Relaxed structures: Pmn21 AgCu2PS4(010) on R-3m KYS2(10-14)

3 cells of AgCu2PS4(010) on 4 of KYS2(10-14), with [101] along [3-2-1-1]; the film is strained by +3.6% and −4.0% in the plane and +0.9% along its normal. The learned potential PET-MAD placed the film on the substrate, for up to three pairs of terminations. DFT then relaxed up to 6 Å on each side of the interface, with the rest of the substrate held and the rest of the film rigid, and the same atoms of each slab alone.

The interface (18 Ag, 36 Cu, 28 K, 18 P, 128 S and 28 Y atoms), relaxed in r2SCAN+rVV10:
256
Lattice="4.0265 8.6315 0 -12.0796 8.6315 0 0 0 51.2" pbc="T T F"
K -8.048 5.948 6.833
K -4.021 5.948 6.833
K 0.006 5.948 6.833
S -10.064 8.435 6.828
S -6.037 8.435 6.828
S -2.011 8.435 6.828
S 2.016 8.435 6.828
K -8.048 14.58 6.833
Y 0 1.541 7.211
S -2.012 3.459 7.179
Y -8.053 10.172 7.211
Y -4.027 10.172 7.211
Y 0 10.172 7.211
S -10.065 12.09 7.179
S -6.038 12.09 7.179
S -2.012 12.09 7.179
S 0.001 1.663 9.855
Y -2.014 3.578 9.928
K -10.065 7.832 9.928
K -6.038 7.832 9.928
K -2.011 7.832 9.928
K 2.015 7.832 9.928
S -8.052 10.295 9.855
S -4.026 10.295 9.855
S 0.001 10.295 9.855
Y -10.067 12.21 9.928
Y -6.04 12.21 9.928
Y -2.014 12.21 9.928
S -4.027 5.428 10.107
S 0 5.428 10.107
S -8.053 14.059 10.107
S -4.027 14.059 10.107
S -2.013 3.556 12.704
S -10.066 12.188 12.704
S -6.04 12.188 12.704
S -2.013 12.188 12.704
K 0 1.118 12.883
Y -4.027 5.434 12.883
Y 0 5.434 12.883
K -8.053 9.75 12.883
K -4.026 9.75 12.883
K 0 9.75 12.883
Y -8.053 14.065 12.883
Y -4.026 14.065 12.883
S -10.066 7.311 13.062
S -6.04 7.311 13.062
S -2.013 7.311 13.062
S 2.013 7.311 13.062
S -4.027 5.435 15.642
S 0 5.435 15.642
S -8.053 14.066 15.642
S -4.027 14.066 15.642
K -2.013 2.996 15.821
Y -10.066 7.312 15.821
Y -6.04 7.312 15.821
Y -2.013 7.312 15.821
Y 2.013 7.312 15.821
K -10.066 11.628 15.821
K -6.04 11.628 15.821
K -2.013 11.628 15.821
S 0 0.558 16
S -8.053 9.19 16
S -4.027 9.19 16
S 0 9.19 16
S -10.066 7.313 18.58
S -6.04 7.313 18.58
S -2.013 7.313 18.58
S 2.013 7.313 18.58
Y 0 0.559 18.759
K -4.027 4.875 18.759
K 0 4.875 18.759
Y -8.053 9.191 18.759
Y -4.027 9.191 18.759
Y 0 9.191 18.759
K -8.053 13.506 18.759
K -4.026 13.506 18.759
S -2.013 2.437 18.938
S -10.066 11.068 18.938
S -6.04 11.068 18.938
S -2.013 11.068 18.938
S 0.009 0.545 21.529
S -4.051 9.182 21.534
S -0.001 9.18 21.517
K -2.006 6.771 21.631
S -8.049 9.178 21.552
K -6.046 15.392 21.633
Y -2.005 2.399 21.685
K 1.995 6.776 21.656
Y -10.073 11.034 21.73
Y -2.011 11.025 21.693
Y -6.06 11.052 21.708
S -4.039 4.311 21.845
S -0.003 4.292 21.81
K -6.03 6.77 21.788
S -8.08 12.943 21.817
S -4.005 12.947 21.848
S -1.965 2.448 24.391
S -2.023 11.078 24.392
Y -4 4.224 24.524
Y -0.006 4.37 24.497
S -10.049 11.166 24.533
S -6.105 11.153 24.452
Y -4.087 12.945 24.506
Y -8.081 13.124 24.482
S -2.095 6.246 24.59
S 1.879 6.229 24.644
S -5.996 14.784 24.588
K -4.128 8.687 24.828
K -12.055 8.639 24.872
K -8.088 8.646 24.883
K -0.01 8.718 24.878
S -5.988 5.944 25.337
Cu -2.253 6.295 26.766
Cu -4.836 5.528 27.281
S -3.698 3.44 27.435
S -0.595 4.702 27.423
S -8.774 14.821 27.354
S -3.229 10.397 27.471
S -6.274 9.104 27.564
S -9.88 7.734 27.664
S -0.955 1.345 27.907
S -6.143 12.961 27.921
Cu 2.142 7.937 28.137
Cu -10.898 9.634 28.221
Cu -7.202 11.032 28.16
Cu -4.053 12.34 28.17
P -1.803 3.287 28.277
S -3.546 7.151 28.35
P -7.012 14.856 28.424
P -4.422 9.047 28.457
Ag 1.635 4.764 28.65
Ag -0.991 10.28 28.706
S -6.585 5.232 28.823
S -0.001 7.998 28.801
S -9.337 11.104 28.849
Ag -7.674 7.435 28.876
S -1.935 3.686 30.326
Ag 3.637 8.905 30.349
Ag -5.732 11.852 30.356
Ag -2.982 5.938 30.547
S -4.626 9.549 30.471
S -7.297 15.23 30.456
P -6.378 4.696 30.812
P 0.291 7.575 30.784
P -9.1 10.481 30.832
S 1.161 5.692 30.973
S -1.486 11.45 30.954
S -8.227 8.625 31.056
Cu -3.352 2.458 31.648
Cu -0.041 3.86 31.612
Cu -9.383 6.738 31.629
Cu -6.025 8.223 31.649
Cu -2.675 9.626 31.636
S -10.972 10.508 31.733
S -4.226 13.383 31.743
Cu -8.757 13.976 31.659
S -5.209 6.089 31.79
S -1.541 7.65 31.761
S 1.511 8.953 31.756
S -7.891 11.862 31.779
S -0.549 4.643 33.739
S -9.944 7.521 33.739
S -3.233 10.398 33.739
S -3.564 3.323 33.77
S -6.249 9.077 33.77
S -8.933 14.832 33.77
Cu -4.706 5.317 33.891
Cu -1.343 6.794 33.869
Cu 2.005 8.194 33.891
Cu -10.738 9.671 33.869
Cu -7.391 11.071 33.891
Cu -4.027 12.548 33.869
S -0.805 1.373 34.546
S -3.489 7.127 34.546
S -6.174 12.881 34.546
P -1.709 3.238 34.714
P -4.393 8.992 34.714
P -7.078 14.746 34.714
Ag 1.651 4.571 35.022
Ag -7.745 7.448 35.022
Ag -1.034 10.326 35.022
S -6.626 5.199 35.101
S 0.085 8.077 35.101
S -9.31 10.954 35.101
S -1.929 3.758 36.709
S -4.614 9.512 36.709
S -7.298 15.266 36.709
Ag -3.047 6.006 36.792
Ag 3.664 8.884 36.792
Ag -5.732 11.761 36.792
P -6.409 4.679 37.097
P 0.302 7.556 37.097
P -9.093 10.433 37.097
S 1.203 5.692 37.267
S -8.192 8.569 37.267
S -1.481 11.446 37.267
Cu -3.359 2.48 37.943
Cu -0.009 3.878 37.918
Cu -9.404 6.755 37.918
Cu -6.043 8.234 37.943
Cu -2.693 9.632 37.918
Cu -8.727 13.989 37.943
S -1.55 7.64 38.043
S -10.946 10.517 38.043
S -4.235 13.394 38.043
S -5.249 6.084 38.072
S 1.462 8.961 38.072
S -7.933 11.838 38.072
S -0.511 4.674 40.027
S -9.906 7.551 40.027
S -3.195 10.428 40.027
S -3.587 3.336 40.052
S -6.271 9.091 40.052
S -8.956 14.845 40.052
Cu -4.74 5.319 40.218
Cu -1.327 6.818 40.178
Cu 1.971 8.196 40.218
Cu -10.723 9.695 40.178
Cu -7.425 11.073 40.218
Cu -4.012 12.572 40.178
S -0.84 1.409 40.754
S -3.524 7.164 40.754
S -6.208 12.918 40.754
P -1.715 3.273 40.956
P -4.399 9.028 40.956
P -7.083 14.782 40.956
S -6.636 5.182 41.446
S 0.075 8.059 41.446
S -9.32 10.936 41.446
Ag 1.652 4.626 41.45
Ag -7.743 7.503 41.45
Ag -1.032 10.381 41.45
S -1.945 3.827 42.944
S -4.629 9.581 42.944
S -7.314 15.335 42.944
Ag -0.388 0.335 43.025
Ag -3.073 6.089 43.025
Ag -5.757 11.844 43.025
P -6.427 4.728 43.5
P 0.284 7.605 43.5
P -9.111 10.482 43.5
Cu 0.186 3.741 43.626
Cu -9.209 6.618 43.626
Cu -6.111 8.052 43.619
Cu -2.498 9.495 43.626
Cu 0.6 10.929 43.619
Cu -8.795 13.807 43.619
S 1.157 5.724 43.931
S -8.238 8.601 43.931
S -1.527 11.478 43.931
S -5.243 6.145 44.378
S -1.557 7.64 44.397
S 1.468 9.022 44.378
S -10.953 10.517 44.397
S -7.928 11.899 44.378
S -4.242 13.395 44.397

The strained slab of Pmn21 AgCu2PS4(010) alone (18 Ag, 36 Cu, 18 P and 72 S atoms), relaxed in r2SCAN+rVV10:
144
Lattice="4.0265 8.6315 0 -12.0796 8.6315 0 0 0 30.24" pbc="T T F"
S -3.589 3.32 6.644
S -6.275 9.074 6.644
S -8.958 14.829 6.644
S -0.553 4.707 6.659
S -9.949 7.584 6.659
S -3.239 10.46 6.66
S -0.87 1.41 7.125
S -3.554 7.164 7.125
S -6.239 12.918 7.123
Cu -4.521 5.193 7.388
Cu -1.44 6.613 7.395
Cu 2.19 8.071 7.388
Cu -10.836 9.491 7.395
Cu -7.205 10.947 7.388
Cu -4.126 12.367 7.395
P -1.75 3.307 7.548
P -4.436 9.06 7.548
P -7.118 14.815 7.547
Ag 1.618 4.627 7.976
Ag -7.779 7.504 7.977
Ag -1.067 10.382 7.977
S -6.659 5.263 8.068
S 0.053 8.141 8.068
S -9.343 11.018 8.068
Ag -0.373 0.305 9.574
S -1.95 3.746 9.599
Ag -3.058 6.06 9.573
S -4.634 9.5 9.599
Ag -5.743 11.813 9.574
S -7.319 15.254 9.599
P -6.42 4.704 10.053
P 0.291 7.581 10.053
P -9.104 10.458 10.053
S 1.161 5.717 10.238
S -8.235 8.594 10.239
S -1.524 11.471 10.239
Cu -0.044 3.863 10.826
Cu -2.728 9.617 10.826
Cu -5.413 15.372 10.826
Cu -3.353 2.485 10.854
Cu -6.037 8.24 10.854
Cu -8.722 13.994 10.854
S -5.214 6.099 10.989
S -1.577 7.639 10.964
S 1.497 8.976 10.989
S -10.973 10.516 10.964
S -7.898 11.854 10.989
S -4.262 13.393 10.964
S -3.579 3.321 12.984
S -0.564 4.641 12.953
S -9.959 7.518 12.953
S -6.264 9.075 12.984
S -3.248 10.395 12.953
S -8.948 14.829 12.984
Cu -4.721 5.314 13.105
Cu -1.357 6.791 13.082
Cu 1.99 8.191 13.105
Cu -10.753 9.668 13.082
Cu -7.405 11.069 13.105
Cu -4.042 12.546 13.082
S -0.82 1.37 13.76
S -3.504 7.125 13.76
S -6.189 12.879 13.76
P -1.724 3.235 13.928
P -4.408 8.99 13.928
P -7.092 14.744 13.928
Ag 1.636 4.569 14.236
Ag -7.76 7.446 14.236
Ag -1.049 10.323 14.236
S -6.641 5.197 14.315
S 0.07 8.074 14.315
S -9.325 10.951 14.315
S -1.944 3.755 15.923
S -4.628 9.51 15.923
S -7.313 15.264 15.923
Ag -3.062 6.004 16.006
Ag 3.649 8.881 16.006
Ag -5.746 11.758 16.006
P -6.424 4.677 16.311
P 0.287 7.554 16.311
P -9.108 10.431 16.311
S 1.189 5.689 16.481
S -8.207 8.566 16.481
S -1.496 11.444 16.481
Cu -0.023 3.876 17.132
Cu -9.419 6.753 17.132
Cu -2.708 9.63 17.132
Cu -3.373 2.478 17.157
Cu -6.058 8.232 17.157
Cu -8.742 13.986 17.157
S -5.264 6.082 17.286
S -1.565 7.638 17.257
S 1.447 8.959 17.286
S -10.96 10.515 17.257
S -7.948 11.836 17.286
S -4.249 13.392 17.257
S -0.526 4.671 19.24
S -9.921 7.548 19.24
S -3.21 10.426 19.24
S -3.602 3.334 19.266
S -6.286 9.088 19.266
S -8.97 14.843 19.266
Cu -4.755 5.316 19.432
Cu -1.342 6.815 19.391
Cu 1.956 8.193 19.432
Cu -10.738 9.692 19.391
Cu -7.439 11.07 19.432
Cu -4.027 12.569 19.391
S -0.854 1.407 19.968
S -3.539 7.161 19.968
S -6.223 12.916 19.968
P -1.729 3.271 20.17
P -4.414 9.025 20.17
P -7.098 14.78 20.17
Ag 1.637 4.624 20.664
S -6.651 5.179 20.659
Ag -7.758 7.501 20.664
S 0.06 8.057 20.659
Ag -1.047 10.378 20.664
S -9.335 10.934 20.659
Ag -0.403 0.333 22.239
S -1.96 3.824 22.158
Ag -3.088 6.087 22.239
S -4.644 9.579 22.158
Ag -5.772 11.841 22.239
S -7.328 15.333 22.158
P -6.442 4.726 22.714
P 0.269 7.603 22.714
P -9.126 10.48 22.714
Cu 0.171 3.739 22.84
Cu -9.224 6.616 22.84
Cu -6.126 8.05 22.833
Cu -2.513 9.493 22.84
Cu 0.585 10.927 22.833
Cu -8.81 13.804 22.833
S 1.142 5.721 23.145
S -8.253 8.598 23.145
S -1.542 11.476 23.145
S -5.258 6.142 23.592
S -1.572 7.638 23.61
S 1.453 9.02 23.592
S -10.967 10.515 23.61
S -7.942 11.897 23.592
S -4.256 13.392 23.61
